Relaxed structures from a DFT study of Zn on Hf's site near the interface of amorphous HfO2 on amorphous InGaZn4O7

They can include metastable forms and reference structures, such as a clean host or a free molecule. Learned potentials proposed many of the starting structures, and made any amorphous part.

A periodic cell (Ga11Hf39In11O157Zn45, charge +2), relaxed in r2SCAN:
263
Lattice="11 0 0 0 11 0 0 0 26.5684" pbc="T T T"
O 4.4 8.622 0.145
O 10.946 7.12 0.558
O 2.951 6.491 0.68
In 1.43 2.527 0.858
O 9.709 9.49 0.885
O 6.751 8.952 0.957
Zn 7.344 7.104 1.132
Zn 0.14 10.788 1.052
O 6.177 5.548 1.326
Zn 5.921 1.795 1.448
O 1.885 9.983 1.375
O 1.283 4.489 1.485
Zn 2.87 8.372 1.478
O 5.187 10.985 1.509
In 7.99 10.491 1.625
O 10.833 1.569 2.027
Zn 4.418 6.011 1.992
Zn 3.327 0.073 2.115
Zn 10.147 7.916 2.192
O 7.778 1.44 2.311
O 2.617 1.858 2.466
O 5.373 3.262 2.55
Zn 5.522 9.139 2.554
O 8.872 4.122 2.697
Zn 6.909 4.37 2.726
Ga 9.278 2.356 2.795
O 8.405 7.249 2.791
O 4.231 7.792 2.893
Zn 1.458 5.178 3.233
O 3.449 5.408 3.621
O 0.096 6.505 3.649
O 7.042 9.953 3.594
Zn 0.973 1.838 3.712
In 3.717 3.21 3.747
O 10.245 9.169 3.915
O 3.994 10.561 3.962
In 9.031 5.719 4.139
Zn 5.779 0.239 4.387
O 1.701 3.523 4.437
O 9.946 1.868 4.523
O 7.065 4.877 4.634
Ga 3.603 7.025 4.64
O 2.182 8.349 4.553
Zn 8.21 8.744 4.555
Zn 10.151 10.934 4.739
Ga 0.397 7.951 4.766
O 5.032 2.064 5.012
O 1.269 0.289 5.06
Ga 2.744 10.028 5.14
Zn 6.38 3.344 5.508
O 8.238 7.184 5.688
O 5.049 7.375 5.728
Zn 1.035 4.694 5.92
O 10.031 4.962 5.872
Zn 9.561 3.063 6.12
Zn 6.509 6.128 6.132
O 8.859 10.342 6.079
O 2.386 6.1 6.252
O 5.997 10.842 6.377
Ga 1.179 1.355 6.611
O 0.072 7.911 6.568
O 7.764 2.411 6.728
Zn 4.684 1.314 6.766
Zn 5.359 8.977 6.769
Ga 7.684 0.491 6.926
O 0.465 3.003 6.912
O 5.337 4.503 6.881
O 3.304 9.484 6.853
O 2.854 1.126 7.334
In 9.444 6.564 7.353
Zn 10.209 9.553 7.364
Zn 3.696 5.305 7.494
Zn 1.984 7.661 7.542
O 0.039 0.326 7.639
O 7.583 5.549 7.995
O 6.336 8.352 8.39
Ga 2.669 10.466 8.413
O 5.208 2.028 8.512
In 6.56 3.668 8.451
O 7.684 0.281 8.736
Zn 0.61 3.864 8.716
O 10.643 5.537 8.746
O 9.393 8.383 8.739
O 1.429 9.115 8.771
O 2.579 4.157 8.882
O 3.48 6.908 8.857
Zn 3.294 2.371 9.208
Ga 0.191 0.92 9.392
Zn 4.615 8.378 9.483
Zn 5.723 0.546 9.637
O 4.161 10.27 9.592
O 2.006 0.785 9.726
In 6.722 6.48 9.664
O 10.582 2.58 9.765
In 7.727 9.365 9.796
O 5.334 4.896 10.042
In 10.957 8.916 10.286
O 10.073 10.843 10.326
Zn 8.287 1.371 10.393
O 7.351 3.12 10.425
In 3.279 5.501 10.447
Ga 10.296 5.879 10.497
O 8.437 6.103 10.908
O 6.004 8.025 10.911
O 0.588 7.074 11
O 4.029 2.113 11.052
O 6.912 10.99 11.081
Zn 5.556 3.342 11.381
In 3.165 0.046 11.477
O 8.949 8.848 11.505
Zn 8.435 4.241 11.645
Zn 10.812 2.58 11.742
O 10.451 4.504 11.744
O 1.541 9.719 11.881
O 2.321 4.526 12.097
O 3.701 6.857 12.131
Zn 2.036 7.897 12.15
Zn 9.458 10.623 12.211
O 9.102 1.593 12.271
O 1.169 1.496 12.481
Zn 2.743 2.64 12.549
Zn 8.283 7.378 12.557
Ga 5.119 7.99 12.631
O 4.627 9.827 12.582
Zn 6.365 10.8 12.909
Zn 0.643 5.288 13.144
O 5.184 4.023 13.187
O 6.526 7.036 13.438
O 3.696 1.012 13.458
O 8.217 4.099 13.578
Zn 3.534 5.124 13.604
Zn 1.038 10.991 13.699
O 6.525 1.623 13.764
Ga 8.271 2.261 13.823
O 1.359 7.075 13.757
O 9.52 6.663 13.902
O 10.224 9.994 13.866
Zn 6.534 5.096 13.998
Zn 10.728 8.123 14.252
O 7.133 9.594 14.258
O 2.975 3.206 14.413
Zn 4.07 10.304 14.571
Hf 4.835 2.292 14.725
O 0.03 4.249 14.706
O 4.507 8.253 14.669
O 2.159 9.765 14.801
O 9.238 1.472 15.161
Zn 1.227 2.844 15.295
Hf 9.376 5.219 15.332
Hf 8.71 10.351 15.333
O 3.145 5.806 15.399
Hf 2.558 7.737 15.35
O 1.075 0.949 15.468
Hf 6.526 7.839 15.518
O 7.298 5.907 15.642
O 4.75 0.668 15.985
O 5.17 3.8 16.047
O 0.629 8.015 16.099
O 8.454 8.384 16.118
O 8.241 3.777 16.244
O 7.512 0.45 16.564
O 10.232 10.074 16.597
Hf 1.28 10.303 16.767
O 1.971 3.428 16.985
O 5.336 6.543 17.003
O 5.856 9.09 17.001
Hf 3.484 4.752 17.111
O 9.84 6.052 17.134
O 2.895 8.789 17.114
Hf 8.745 2.056 17.171
Hf 6.652 4.728 17.378
Hf 10.086 8.061 17.423
Hf 5.823 0.058 17.657
O 1.889 0.751 17.964
O 10.272 3.545 18.086
Hf 4.448 7.941 18.168
O 10.131 1.062 18.318
O 7.252 2.834 18.299
O 2.982 6.263 18.373
Hf 0.903 2.378 18.541
O 4.916 4.276 18.525
O 0.351 9.394 18.592
O 7.697 5.843 18.764
O 8.778 8.651 18.93
O 7.455 0.235 19.023
O 4.686 9.886 18.957
O 5.079 1.498 19.21
Hf 9.586 5.141 19.203
O 2.285 3.793 19.393
O 0.286 6.839 19.359
Hf 9.339 10.604 19.561
O 5.62 7.429 19.817
Hf 4.188 3.241 20.1
Hf 1.838 5.686 20.143
Hf 7.192 1.979 20.256
Hf 7.653 7.667 20.28
Hf 1.05 8.778 20.339
O 8.633 3.635 20.368
O 0.603 1.985 20.531
O 2.372 10.336 20.534
Hf 4.348 10.967 20.565
O 2.719 7.598 20.691
O 8.951 1.123 20.844
O 10.926 4.679 20.774
O 8.957 6.392 20.988
O 10.856 10.334 21.042
O 5.909 3.382 21.131
O 3.335 1.664 21.206
O 3.641 5.077 21.22
O 8.332 9.513 21.294
O 6.16 0.523 21.434
Hf 9.98 2.74 21.579
Hf 4.691 7.341 21.655
Hf 1.575 0.718 21.842
O 4.705 9.426 21.886
O 10.966 7.982 22.059
O 6.704 7.965 22.154
O 1.412 5.924 22.336
Hf 10.232 5.912 22.498
O 7.926 2.543 22.725
O 5.811 5.864 22.654
Hf 6.605 10.02 22.68
Hf 9.898 9.838 22.845
O 10.839 1.161 22.962
O 1.775 3.277 22.987
Hf 6.546 4.035 22.967
O 1.622 9.75 23.015
O 10.34 3.932 23.22
Hf 2.998 4.719 23.165
O 3.592 7.218 23.37
Hf 1.571 7.728 23.432
O 8.308 5.438 23.526
O 4.644 3.485 23.645
O 8.292 10.856 23.572
O 2.363 1.004 23.802
O 8.864 8.215 23.761
Hf 7.109 7.077 24.101
O 5.746 0.62 24.247
Hf 0.576 2.476 24.486
O 0.001 6.734 24.482
O 6.077 8.891 24.502
Hf 7.755 1.448 24.674
Hf 4.059 1.88 24.845
O 10.777 9.676 24.752
Zn 9.138 4.092 24.871
O 2.491 5.644 24.905
O 7.176 3.535 25.004
Hf 1.839 10.433 25.033
O 9.541 2.136 25.136
O 5.609 6.109 25.268
O 2.179 8.413 25.256
Hf 3.91 7.152 25.496
O 2.43 2.89 25.624
Hf 9.862 8.095 25.649
O 0.009 4.097 25.745
O 3.682 0.034 25.761
O 8.166 7.045 25.93
O 0.796 0.896 26.046
Hf 5.568 10.175 26.062
O 7.32 0.335 26.325
Zn 5.925 4.419 26.279
O 5.175 2.611 26.383
Hf 1.096 5.65 26.419

A periodic cell (Ga11Hf39In11O157Zn45, charge +1, net moment 1 μB), relaxed in r2SCAN:
263
Lattice="11 0 0 0 11 0 0 0 26.5684" pbc="T T T"
O 4.413 8.588 0.067
O 10.956 7.114 0.55
O 2.953 6.451 0.615
In 1.494 2.534 0.8
O 6.776 8.979 0.904
O 9.72 9.501 0.883
Zn 0.144 10.809 1.03
Zn 7.334 7.117 1.113
O 6.168 5.556 1.312
Zn 2.858 8.371 1.343
Zn 5.874 1.803 1.435
O 1.283 4.486 1.437
O 1.871 9.977 1.379
O 5.164 10.981 1.508
In 7.987 10.529 1.571
Zn 4.399 5.99 1.938
O 10.848 1.598 1.989
Zn 3.313 0.061 2.126
Zn 10.157 7.919 2.184
O 7.779 1.461 2.287
O 2.61 1.866 2.45
Zn 5.541 9.171 2.485
O 5.353 3.264 2.573
O 8.867 4.135 2.687
Zn 6.893 4.366 2.71
Ga 9.284 2.373 2.752
O 8.406 7.264 2.791
O 4.235 7.824 2.794
Zn 1.437 5.176 3.2
O 3.418 5.458 3.611
O 7.038 9.971 3.576
Zn 0.963 1.844 3.69
In 3.701 3.225 3.744
O 0.084 6.499 3.659
O 10.252 9.164 3.922
O 3.965 10.566 3.984
In 9.001 5.714 4.136
Zn 5.759 0.23 4.386
O 1.683 3.534 4.43
Zn 8.183 8.684 4.448
O 9.937 1.874 4.492
Ga 3.667 7.128 4.492
O 7.038 4.883 4.638
O 2.183 8.339 4.595
Zn 10.113 10.938 4.699
Ga 0.389 7.935 4.784
O 4.991 2.061 5.034
O 1.253 0.305 5.082
Ga 2.719 10.038 5.166
Zn 6.321 3.366 5.5
O 8.219 7.199 5.687
O 5.017 7.404 5.697
Zn 0.977 4.659 5.932
O 9.981 4.946 5.875
Zn 9.511 3.047 6.088
Zn 6.474 6.144 6.111
O 8.862 10.417 6.094
O 2.244 6.031 6.41
O 5.982 10.847 6.389
Ga 1.144 1.336 6.644
O 0.024 7.923 6.58
O 7.726 2.425 6.744
Zn 4.635 1.294 6.768
Zn 5.325 8.989 6.773
Ga 7.656 0.513 6.941
O 0.395 2.967 6.939
O 5.301 4.512 6.91
O 3.304 9.548 6.877
In 9.405 6.552 7.343
Zn 10.133 9.555 7.335
O 2.815 1.161 7.414
Zn 3.648 5.277 7.501
Zn 1.888 7.572 7.613
O 0.095 0.254 7.718
O 7.561 5.539 8.024
O 6.295 8.335 8.394
O 5.205 2.018 8.503
In 6.54 3.661 8.452
Ga 2.635 10.448 8.456
Zn 0.57 3.858 8.732
O 9.349 8.392 8.742
O 7.689 0.27 8.759
O 10.608 5.54 8.764
O 1.464 9.044 8.84
O 3.472 6.867 8.914
O 2.533 4.127 8.959
Zn 3.276 2.342 9.196
Ga 0.202 0.898 9.451
Zn 4.579 8.352 9.485
Zn 5.743 0.541 9.603
O 4.183 10.258 9.586
In 6.674 6.461 9.675
O 2.006 0.754 9.827
O 10.608 2.558 9.843
In 7.666 9.34 9.815
O 5.31 4.875 10.111
In 10.894 8.895 10.254
Zn 8.248 1.369 10.435
O 10.102 10.833 10.417
O 7.313 3.11 10.454
In 3.259 5.46 10.486
Ga 10.244 5.872 10.512
O 8.388 6.094 10.921
O 5.989 8.024 10.927
O 4.018 2.096 11.034
O 0.526 7.085 11.035
O 6.883 10.989 11.109
Zn 5.517 3.325 11.43
In 3.342 0.035 11.49
O 8.891 8.823 11.512
Zn 8.372 4.249 11.685
Zn 10.731 2.581 11.812
O 10.4 4.514 11.766
O 1.652 9.764 11.873
O 3.701 6.872 12.15
Zn 2.021 7.904 12.105
O 2.298 4.529 12.218
Zn 9.334 10.586 12.244
O 9.037 1.569 12.322
Zn 2.689 2.639 12.496
Zn 8.234 7.341 12.575
Ga 5.125 8.015 12.655
O 4.671 9.858 12.659
O 0.978 1.714 12.994
Zn 6.393 10.824 12.973
Zn 0.593 5.335 13.167
O 4.995 3.961 13.257
O 3.666 1.191 13.495
O 6.472 6.975 13.476
Zn 1.029 10.787 13.478
O 8.112 4.085 13.602
Zn 3.533 5.299 13.57
O 1.367 7.148 13.758
O 6.529 1.607 13.879
Ga 8.267 2.255 13.914
O 9.539 6.636 13.867
O 10.224 9.968 13.866
Zn 6.403 4.99 14.165
Zn 10.701 8.098 14.311
O 7.197 9.562 14.26
Zn 4.044 10.369 14.63
O 10.973 4.21 14.664
O 4.498 8.303 14.687
Hf 4.793 2.272 14.813
Zn 0.719 2.448 14.871
O 2.099 9.962 14.918
O 9.394 1.48 15.169
O 2.738 2.881 15.271
Hf 9.362 5.204 15.316
Hf 2.582 7.791 15.343
O 3.14 5.852 15.38
Hf 8.766 10.322 15.367
Hf 6.572 7.84 15.514
O 7.346 5.915 15.675
O 4.812 0.658 16.041
O 5.31 3.905 15.981
O 0.668 8.032 16.13
O 8.509 8.35 16.106
O 8.289 3.718 16.233
O 0.877 1.246 16.4
O 7.58 0.486 16.538
O 10.251 10.034 16.65
O 2.507 3.286 16.671
Hf 1.286 10.246 16.887
O 5.327 6.548 16.972
O 5.946 9.096 17.003
Hf 3.667 4.915 17.148
O 9.881 6.023 17.09
O 2.954 8.803 17.111
Hf 8.816 2.034 17.259
Hf 6.771 4.714 17.412
Hf 10.132 8.01 17.479
Hf 5.909 0.082 17.685
O 10.398 3.531 18.015
O 2.197 0.598 18.133
Hf 4.524 7.991 18.164
Hf 0.998 2.293 18.311
O 10.194 1.035 18.39
O 7.379 2.911 18.374
O 3.059 6.372 18.409
O 5.055 4.331 18.52
O 0.45 9.332 18.621
O 7.785 5.893 18.752
O 8.808 8.679 18.925
O 7.55 0.355 19.018
O 2.383 3.864 18.984
O 4.781 9.901 18.962
O 5.13 1.506 19.158
Hf 9.688 5.135 19.17
O 0.267 6.79 19.255
Hf 9.367 10.629 19.619
O 5.655 7.439 19.815
Hf 4.224 3.226 20.019
Hf 1.865 5.661 20.078
Hf 7.703 7.655 20.275
O 0.778 1.956 20.359
Hf 7.289 2.047 20.401
O 8.773 3.659 20.401
Hf 1.114 8.796 20.41
O 2.449 10.332 20.548
Hf 4.421 0.003 20.557
O 0.076 4.632 20.657
O 2.72 7.545 20.752
O 9.061 1.166 20.902
O 9.039 6.389 20.945
O 10.919 10.347 21.04
O 5.903 3.46 21.07
O 3.412 1.689 21.174
O 3.484 4.853 21.194
O 8.385 9.528 21.289
O 6.222 0.517 21.404
Hf 10.237 2.765 21.462
Hf 4.722 7.413 21.675
Hf 1.646 0.748 21.837
O 4.757 9.465 21.879
O 10.993 7.965 22.045
O 6.758 7.977 22.141
O 1.39 5.87 22.339
Hf 10.192 5.917 22.537
O 5.737 5.896 22.59
O 7.689 2.495 22.663
Hf 6.661 10.023 22.684
O 1.607 3.082 22.793
O 10.867 1.12 22.905
Hf 9.947 9.876 22.855
Hf 6.479 4.075 22.992
O 1.616 9.704 22.995
O 10.272 3.933 23.143
Hf 2.829 4.516 23.12
O 3.628 7.369 23.38
Hf 1.594 7.673 23.43
O 8.271 5.48 23.466
O 4.575 3.456 23.602
O 8.319 10.874 23.56
O 2.433 0.936 23.772
O 8.901 8.234 23.754
Hf 7.137 7.092 24.1
O 5.723 0.598 24.224
Hf 0.479 2.426 24.48
O 10.974 6.721 24.477
O 6.13 8.913 24.479
Hf 7.725 1.502 24.614
O 2.454 5.669 24.786
O 10.778 9.72 24.77
Hf 4.078 1.85 24.851
Zn 9.114 4.13 24.88
O 7.164 3.567 24.981
Hf 1.857 10.403 25.011
O 9.526 2.088 25.076
O 5.631 6.088 25.22
O 2.126 8.378 25.279
Hf 3.931 7.112 25.437
O 2.368 2.953 25.464
O 10.966 4.115 25.688
Hf 9.871 8.117 25.651
O 3.672 0.02 25.788
O 8.194 7.047 25.916
O 0.833 0.905 26.027
Hf 5.577 10.174 26.046
O 7.285 0.39 26.297
Zn 5.915 4.391 26.285
O 5.067 2.616 26.391
Hf 1.085 5.652 26.357

A periodic cell (Ga11Hf39In11O157Zn45, charge +1, net moment 1 μB), relaxed in r2SCAN:
263
Lattice="11 0 0 0 11 0 0 0 26.5684" pbc="T T T"
O 4.377 8.623 0.151
O 10.952 7.124 0.547
O 2.946 6.486 0.67
In 1.477 2.509 0.849
O 6.766 8.97 0.918
O 9.72 9.498 0.856
Zn 7.339 7.112 1.118
Zn 0.167 10.779 1.052
O 6.177 5.551 1.324
Zn 5.9 1.799 1.449
O 1.305 4.472 1.482
Zn 2.861 8.365 1.48
O 1.856 9.955 1.518
O 5.17 10.985 1.526
In 7.993 10.505 1.588
O 10.858 1.571 2.014
Zn 4.422 5.999 1.975
Zn 3.326 0.055 2.156
Zn 10.16 7.923 2.176
O 7.796 1.438 2.307
O 2.63 1.854 2.476
Zn 5.542 9.139 2.516
O 5.39 3.253 2.585
O 8.896 4.119 2.675
Zn 6.924 4.365 2.703
Ga 9.298 2.355 2.77
O 8.422 7.252 2.785
O 4.254 7.788 2.88
Zn 1.468 5.158 3.236
O 3.448 5.411 3.621
O 0.107 6.486 3.645
O 7.055 9.95 3.579
Zn 0.984 1.827 3.708
In 3.734 3.204 3.752
O 10.263 9.155 3.9
O 4.003 10.551 3.996
In 9.04 5.703 4.122
Zn 5.794 0.225 4.378
O 1.716 3.508 4.45
O 9.956 1.858 4.506
Zn 8.21 8.684 4.468
O 7.089 4.866 4.633
Ga 3.639 7.041 4.592
O 2.194 8.323 4.57
Zn 10.143 10.922 4.704
Ga 0.403 7.932 4.756
O 5.039 2.037 5.025
O 1.27 0.271 5.063
Ga 2.742 10.011 5.146
Zn 6.372 3.34 5.47
O 8.262 7.18 5.677
O 5.045 7.351 5.734
Zn 1.032 4.663 5.93
O 10.036 4.935 5.862
Zn 9.554 3.042 6.096
Zn 6.523 6.116 6.109
O 8.882 10.36 6.076
O 2.36 6.06 6.293
O 6.009 10.819 6.382
Ga 1.181 1.324 6.615
O 0.075 7.895 6.558
O 7.763 2.397 6.732
Zn 5.372 8.961 6.749
Zn 4.691 1.289 6.767
Ga 7.691 0.479 6.919
O 0.45 2.961 6.919
O 5.334 4.46 6.883
O 3.312 9.464 6.856
O 2.86 1.108 7.346
In 9.449 6.536 7.326
Zn 10.192 9.526 7.328
Zn 3.702 5.271 7.469
Zn 1.987 7.627 7.527
O 0.087 0.262 7.661
O 7.592 5.518 7.992
In 6.579 3.629 8.419
O 6.342 8.321 8.379
Ga 2.671 10.432 8.409
O 5.226 1.989 8.523
O 7.706 0.249 8.734
Zn 0.596 3.815 8.72
O 10.629 5.492 8.733
O 9.399 8.355 8.726
O 1.469 9.054 8.79
O 2.567 4.112 8.896
O 3.508 6.871 8.863
Zn 3.313 2.334 9.191
Ga 0.203 0.875 9.404
Zn 4.623 8.355 9.464
Zn 5.767 0.505 9.627
In 6.712 6.443 9.645
O 4.188 10.249 9.576
O 2.019 0.752 9.734
O 10.562 2.523 9.777
In 7.731 9.326 9.778
O 5.339 4.857 10.054
In 10.953 8.873 10.257
Zn 8.333 1.355 10.372
O 7.356 3.077 10.414
In 3.29 5.463 10.427
O 10.094 10.803 10.356
Ga 10.266 5.828 10.476
O 8.415 6.051 10.907
O 6.024 8.005 10.902
O 0.545 7.028 11.006
O 4.024 2.084 11.064
O 6.962 10.968 11.093
In 3.202 0.025 11.448
Zn 5.563 3.299 11.364
O 8.936 8.797 11.488
Zn 8.431 4.183 11.644
O 10.441 4.454 11.725
Zn 10.819 2.523 11.765
O 1.595 9.649 11.804
O 2.31 4.574 12.106
O 3.744 6.845 12.136
Zn 2.058 7.821 12.063
Zn 9.342 10.574 12.205
O 9.109 1.558 12.3
O 1.175 1.446 12.537
Zn 2.684 2.655 12.457
Zn 8.26 7.333 12.532
Ga 5.136 8.015 12.61
O 4.654 9.853 12.563
Zn 6.381 10.8 12.923
Zn 0.617 5.322 13.091
O 5.194 3.995 13.183
Zn 0.987 10.754 13.431
O 3.779 0.95 13.495
Zn 3.582 5.135 13.53
O 6.507 7.038 13.46
O 8.216 4.064 13.581
O 1.343 7.13 13.726
O 6.583 1.596 13.809
Ga 8.335 2.228 13.876
O 9.511 6.624 13.87
O 10.188 9.951 13.861
Zn 6.532 5.082 14.005
Zn 10.684 8.084 14.278
O 7.141 9.585 14.286
O 3.004 2.998 14.39
O 0.029 4.251 14.66
O 4.48 8.31 14.657
Zn 4.058 10.312 14.68
Hf 4.904 2.308 14.751
O 2.059 9.903 14.859
O 9.337 1.428 15.203
Hf 9.353 5.181 15.297
O 3.145 5.801 15.318
Hf 2.577 7.725 15.272
Zn 1.341 3.082 15.359
Hf 8.722 10.305 15.37
Hf 6.542 7.834 15.535
O 7.296 5.886 15.647
O 4.784 0.707 16.032
O 5.202 3.839 16.03
O 0.656 7.992 16.111
O 8.462 8.34 16.134
O 8.248 3.716 16.22
O 1.103 1.218 16.464
O 7.545 0.438 16.581
O 10.252 9.998 16.631
Hf 1.253 10.094 16.801
O 5.295 6.562 16.968
O 2.933 8.773 17.046
O 5.881 9.102 17.018
O 2.025 3.627 17.067
Hf 3.555 4.888 17.123
O 9.82 6.013 17.073
Hf 8.77 2.024 17.212
Hf 6.688 4.693 17.389
Hf 10.117 7.962 17.495
O 2.005 0.889 17.639
Hf 5.835 0.087 17.69
O 10.271 3.566 18.089
Hf 4.465 7.97 18.176
O 7.276 2.85 18.317
O 10.156 1.041 18.36
O 3.002 6.331 18.419
Hf 0.881 2.495 18.508
O 4.936 4.306 18.526
O 0.528 9.276 18.589
O 7.695 5.866 18.723
O 8.828 8.678 18.942
O 4.642 9.933 18.94
O 7.436 0.288 19.049
O 5.063 1.537 19.21
Hf 9.563 5.174 19.229
O 0.174 6.735 19.24
O 2.235 3.82 19.501
Hf 9.291 10.654 19.609
O 5.618 7.473 19.822
Hf 4.178 3.305 20.123
Hf 1.771 5.704 20.184
Hf 7.182 2.034 20.333
Hf 7.647 7.737 20.317
O 8.627 3.664 20.38
Hf 1.101 8.894 20.441
O 0.583 2.027 20.485
O 2.35 10.478 20.467
Hf 4.358 0.018 20.579
O 2.667 7.628 20.744
O 10.89 4.708 20.807
O 8.933 1.155 20.881
O 8.923 6.426 20.978
O 10.827 10.389 21.038
O 5.89 3.448 21.144
O 3.36 1.723 21.215
O 3.617 5.124 21.242
O 8.305 9.541 21.286
O 6.144 0.562 21.456
Hf 9.976 2.78 21.6
Hf 4.678 7.336 21.677
Hf 1.574 0.831 21.848
O 4.677 9.459 21.867
O 10.944 7.992 22.039
O 6.675 8.008 22.172
O 1.384 5.921 22.346
Hf 10.167 5.933 22.539
O 7.867 2.568 22.69
O 5.781 5.895 22.663
Hf 6.542 10.061 22.739
Hf 9.865 9.868 22.849
O 10.828 1.19 22.949
O 1.719 3.23 22.919
O 1.629 9.743 22.92
Hf 6.539 4.076 23.02
O 10.291 3.96 23.244
Hf 2.935 4.67 23.169
O 3.583 7.278 23.377
Hf 1.555 7.73 23.422
O 8.269 5.487 23.495
O 4.611 3.495 23.649
O 8.265 10.882 23.564
O 2.379 1 23.778
O 8.848 8.246 23.758
Hf 7.09 7.095 24.109
O 5.714 0.601 24.239
Hf 0.518 2.493 24.504
O 10.972 6.746 24.469
O 6.041 8.903 24.518
Hf 7.758 1.5 24.677
O 10.784 9.685 24.71
Hf 4.061 1.889 24.872
Zn 9.122 4.143 24.947
O 2.459 5.669 24.877
O 7.171 3.565 25.009
Hf 1.837 10.448 24.973
O 9.541 2.091 25.133
O 2.156 8.435 25.241
O 5.593 6.121 25.268
Hf 3.901 7.168 25.489
O 2.379 2.929 25.571
Hf 9.856 8.11 25.644
O 3.646 0.033 25.775
O 10.968 4.118 25.762
O 8.187 7.033 25.915
O 0.822 0.879 26.044
Hf 5.545 10.188 26.09
O 7.284 0.382 26.321
Zn 5.896 4.402 26.293
O 5.091 2.606 26.4
Hf 1.095 5.643 26.426
